Relaxed structures from a DFT study of these cases:
- the reaction HfCl3* + F* + HCl(g) → HfCl4* + HF(g) at a top Hf atom (originally bonded to already come out onto the surface, 6.3 Å from its site, and has 6 F) on fluorinated monoclinic HfO2(-111), with 18.3 F per nm²
- the reaction HfCl4* → Hf vacancy + HfCl4(g) at a top Hf atom (originally bonded to already come out onto the surface, 6.3 Å from its site, and has 6 F) on fluorinated monoclinic HfO2(-111), with 18.3 F per nm²
- the reaction Hf* + 4 F* → Hf vacancy + HfF4(g) at a top Hf atom (originally bonded to already come out onto the surface, 6.3 Å from its site, and has 6 F) on fluorinated monoclinic HfO2(-111), with 18.3 F per nm²
- the reaction Hf* + 4 F* + 4 HCl(g) → Hf vacancy + HfCl4(g) + 4 HF(g) at a top Hf atom (originally bonded to already come out onto the surface, 6.3 Å from its site, and has 6 F) on fluorinated monoclinic HfO2(-111), with 18.3 F per nm²
- the reaction HfCl3* + F* + SiCl4(g) → HfCl4* + SiFCl3(g) at a top Hf atom (originally bonded to already come out onto the surface, 6.3 Å from its site, and has 6 F) on fluorinated monoclinic HfO2(-111), with 18.3 F per nm²
- the reaction Hf* + 4 F* + 4 SiCl4(g) → Hf vacancy + HfCl4(g) + 4 SiFCl3(g) at a top Hf atom (originally bonded to already come out onto the surface, 6.3 Å from its site, and has 6 F) on fluorinated monoclinic HfO2(-111), with 18.3 F per nm²
- a top Hf atom (originally bonded to already come out onto the surface, 6.3 Å from its site, and has 6 F) carrying 3 Cl (the surface has 3 F fewer) on fluorinated monoclinic HfO2(-111), with 18.3 F per nm²
- a top Hf atom (originally bonded to already come out onto the surface, 6.3 Å from its site, and has 6 F) carrying 4 Cl (the surface has 4 F fewer) on fluorinated monoclinic HfO2(-111), with 18.3 F per nm²

They can include metastable forms and reference structures, such as a clean host or a free molecule. Learned potentials proposed many of the starting structures, and made any amorphous part.

A slab (Cl4F44Hf36O48), relaxed in r2SCAN+rVV10 with the first 48 atoms held:
132
Lattice="11.8704 0 0 -4.9449 11.0328 0 0 0 30" pbc="T T F"
F 9.338 1.95 6.002
F 3.736 5.632 6
F -1.868 9.308 6
F 6.496 1.331 6.55
F 0.893 5.012 6.549
F 7.156 8.689 6.55
F 2.478 2.904 6.79
F 8.741 6.584 6.793
F 3.136 10.257 6.793
F -0.059 2.375 6.91
F 6.208 6.051 6.912
F 0.603 9.726 6.913
F 7.902 3.656 7.112
F 2.297 7.333 7.113
F -3.308 11.009 7.113
F 10.588 0.273 7.436
F 4.982 3.952 7.436
F -0.624 7.63 7.437
O 4.238 0.622 7.831
Hf 9.644 2.478 7.787
O -1.368 4.301 7.831
Hf 4.039 6.155 7.787
O 4.898 7.978 7.832
Hf -1.566 9.832 7.787
Hf 6.326 0.195 8.047
Hf 0.721 3.875 8.045
Hf 6.986 7.552 8.046
Hf 3.796 2.488 8.232
Hf -1.809 6.166 8.234
Hf 4.457 9.844 8.233
F 8.348 0.873 8.5
F 2.743 4.551 8.499
F -2.862 8.229 8.502
Hf 0.484 0.349 8.714
Hf 6.749 4.027 8.713
Hf 1.143 7.705 8.713
F 1.806 2.053 8.871
O 5.873 2.157 8.941
F 8.072 5.729 8.873
O 0.267 5.835 8.941
F 2.467 9.407 8.875
O 6.533 9.512 8.942
O -0.677 2.062 9.205
O 5.588 5.74 9.205
O -0.017 9.419 9.206
O 8.494 3.226 9.455
O 2.889 6.904 9.455
O -2.716 10.583 9.456
O 3.787 2.895 10.178
O -1.812 6.577 10.175
O 4.481 10.28 10.176
O 6.598 0.194 10.466
O 0.968 3.81 10.468
O 7.286 7.565 10.507
O 0.226 0.261 10.811
O 6.486 3.932 10.807
O 0.854 7.637 10.808
Hf 5.499 1.966 11.048
Hf -0.099 5.641 11.085
Hf 6.16 9.319 11.1
Hf -0.296 2.291 11.248
O 4.888 7.768 11.231
O 4.201 0.431 11.281
O -1.388 4.07 11.33
Hf 5.965 5.986 11.296
Hf 0.368 9.668 11.319
Hf 8.531 3.493 11.526
O 4.04 5.348 11.515
Hf 2.912 7.131 11.509
Hf -2.668 10.838 11.515
O 9.63 1.686 11.578
O -1.583 9.043 11.569
Hf 8.358 0.097 11.725
Hf 2.724 3.832 11.76
Hf -2.856 7.46 11.75
O 7.995 5.54 12.036
O 2.416 9.22 11.988
O 1.747 1.834 12.106
O 1.656 5.588 12.117
O 7.21 1.883 12.296
O -3.97 9.285 12.37
O 4.521 2.918 12.621
O -1.181 6.5 12.635
O 5.13 10.211 12.652
F -0.254 2.473 13.346
O 5.88 6.141 13.389
O 0.452 10.023 13.376
O 3.429 7.477 13.53
O 8.674 3.639 13.624
O -2.278 10.968 13.652
O 2.431 3.654 13.889
O -3.238 7.305 13.884
O 3.102 11.011 13.911
F 0.8 7.491 14.005
Hf 7.67 5.369 14.145
Hf 2.164 9.06 14.08
Hf 1.456 1.661 14.201
F 0.097 4.981 14.274
O 0.204 0.057 14.426
Hf 7.703 2.047 14.461
Hf 4.523 3.254 14.524
F 6.156 8.667 14.504
F 5.601 1.321 14.583
Hf -1.113 6.766 14.598
Hf -3.513 9.318 14.562
Hf 5.168 10.629 14.632
O 6.447 3.71 14.696
F 9.752 1.571 14.82
Hf 4.73 6.894 14.997
O -1.486 8.711 15.007
Hf -0.667 10.583 15.132
F 3.329 1.773 15.332
O 3.982 5.038 15.274
F 9.391 5.484 15.427
F 3.869 9.111 15.35
Hf 1.787 5.036 15.498
F 0.929 2.895 15.708
F 6.637 6.145 15.718
F 1.113 9.538 15.744
F 2.608 6.935 15.815
F -2.674 10.646 15.983
F 0.158 6.297 16.195
F 7.624 1.741 16.332
F 7.764 8.56 16.348
F 4.671 0.225 16.86
F 5.151 7.639 16.864
Cl 5.619 10.675 17.087
F 2.082 4.509 17.261
Hf 6.63 8.456 18.234
Cl 7.592 6.385 18.664
Cl -3.634 9.845 19.166
Cl 4.977 8.555 19.845

A slab (Cl4F44Hf36O48), relaxed in r2SCAN+rVV10 with the first 48 atoms held:
132
Lattice="11.8704 0 0 -4.9449 11.0328 0 0 0 30" pbc="T T F"
F 9.338 1.95 6.002
F 3.736 5.632 6
F -1.868 9.308 6
F 6.496 1.331 6.55
F 0.893 5.012 6.549
F 7.156 8.689 6.55
F 2.478 2.904 6.79
F 8.741 6.584 6.793
F 3.136 10.257 6.793
F -0.059 2.375 6.91
F 6.208 6.051 6.912
F 0.603 9.726 6.913
F 7.902 3.656 7.112
F 2.297 7.333 7.113
F -3.308 11.009 7.113
F 10.588 0.273 7.436
F 4.982 3.952 7.436
F -0.624 7.63 7.437
O 4.238 0.622 7.831
Hf 9.644 2.478 7.787
O -1.368 4.301 7.831
Hf 4.039 6.155 7.787
O 4.898 7.978 7.832
Hf -1.566 9.832 7.787
Hf 6.326 0.195 8.047
Hf 0.721 3.875 8.045
Hf 6.986 7.552 8.046
Hf 3.796 2.488 8.232
Hf -1.809 6.166 8.234
Hf 4.457 9.844 8.233
F 8.348 0.873 8.5
F 2.743 4.551 8.499
F -2.862 8.229 8.502
Hf 0.484 0.349 8.714
Hf 6.749 4.027 8.713
Hf 1.143 7.705 8.713
F 1.806 2.053 8.871
O 5.873 2.157 8.941
F 8.072 5.729 8.873
O 0.267 5.835 8.941
F 2.467 9.407 8.875
O 6.533 9.512 8.942
O -0.677 2.062 9.205
O 5.588 5.74 9.205
O -0.017 9.419 9.206
O 8.494 3.226 9.455
O 2.889 6.904 9.455
O -2.716 10.583 9.456
O 3.79 2.904 10.181
O -1.807 6.571 10.176
O 4.482 10.285 10.171
O 6.595 0.198 10.464
O 0.974 3.833 10.469
O 7.278 7.561 10.496
O 0.216 0.255 10.811
O 6.482 3.935 10.809
O 0.863 7.627 10.811
Hf 5.493 1.972 11.054
Hf -0.095 5.646 11.092
Hf 6.158 9.319 11.097
O 4.877 7.768 11.223
O 4.208 0.431 11.287
Hf -0.281 2.29 11.255
O -1.381 4.075 11.339
Hf 5.965 5.988 11.29
Hf 0.365 9.667 11.312
Hf 8.537 3.495 11.523
O 4.034 5.345 11.53
Hf 2.918 7.127 11.507
Hf -2.673 10.851 11.517
O 9.637 1.688 11.586
O -1.58 9.044 11.551
Hf 8.358 0.105 11.713
Hf -2.852 7.464 11.738
Hf 2.708 3.811 11.768
O 8.008 5.538 12.022
O 2.422 9.22 11.983
O 1.755 1.842 12.061
O 1.65 5.583 12.191
O 7.205 1.891 12.288
O -3.961 9.271 12.344
O 4.486 2.914 12.647
O -1.157 6.534 12.64
O 5.104 10.191 12.645
F -0.237 2.47 13.336
O 5.927 6.217 13.365
O 0.446 9.969 13.376
O 3.401 7.458 13.548
O 8.656 3.644 13.622
O -2.257 10.953 13.638
O 2.355 3.649 13.934
O -3.231 7.303 13.874
O 3.088 11.03 13.899
Hf 7.662 5.371 14.132
F 0.882 7.393 14.067
Hf 2.185 9.094 14.072
O 0.207 0 14.304
Hf 1.45 1.635 14.263
F 0.016 4.954 14.307
Hf 7.673 2.058 14.455
Hf 4.476 3.292 14.544
F 6.186 8.671 14.485
Hf -3.507 9.318 14.535
F 5.586 1.315 14.566
Hf -1.161 6.776 14.612
Hf 5.193 10.685 14.613
O 6.413 3.724 14.673
F 9.732 1.601 14.809
Hf 4.807 6.994 14.985
O -1.479 8.719 15.008
O 4.005 5.152 15.111
Hf 1.838 5.396 15.146
Hf -0.669 10.592 15.128
F 3.339 1.781 15.348
F 3.928 9.152 15.311
F 9.358 5.493 15.441
F 6.64 6.142 15.718
F 1.136 9.564 15.734
F 0.672 2.279 15.856
F 2.733 7.09 15.912
F -2.703 10.674 15.948
F 0.167 6.429 16.155
F 7.599 1.774 16.329
F 7.802 8.542 16.329
F 1.913 4.411 16.717
F 4.644 0.194 16.873
F 5.215 7.696 16.868
Cl 5.704 10.704 17.046
Hf 6.696 8.492 18.234
Cl 7.554 6.381 18.682
Cl -3.508 9.838 19.119
Cl 5.054 8.678 19.85
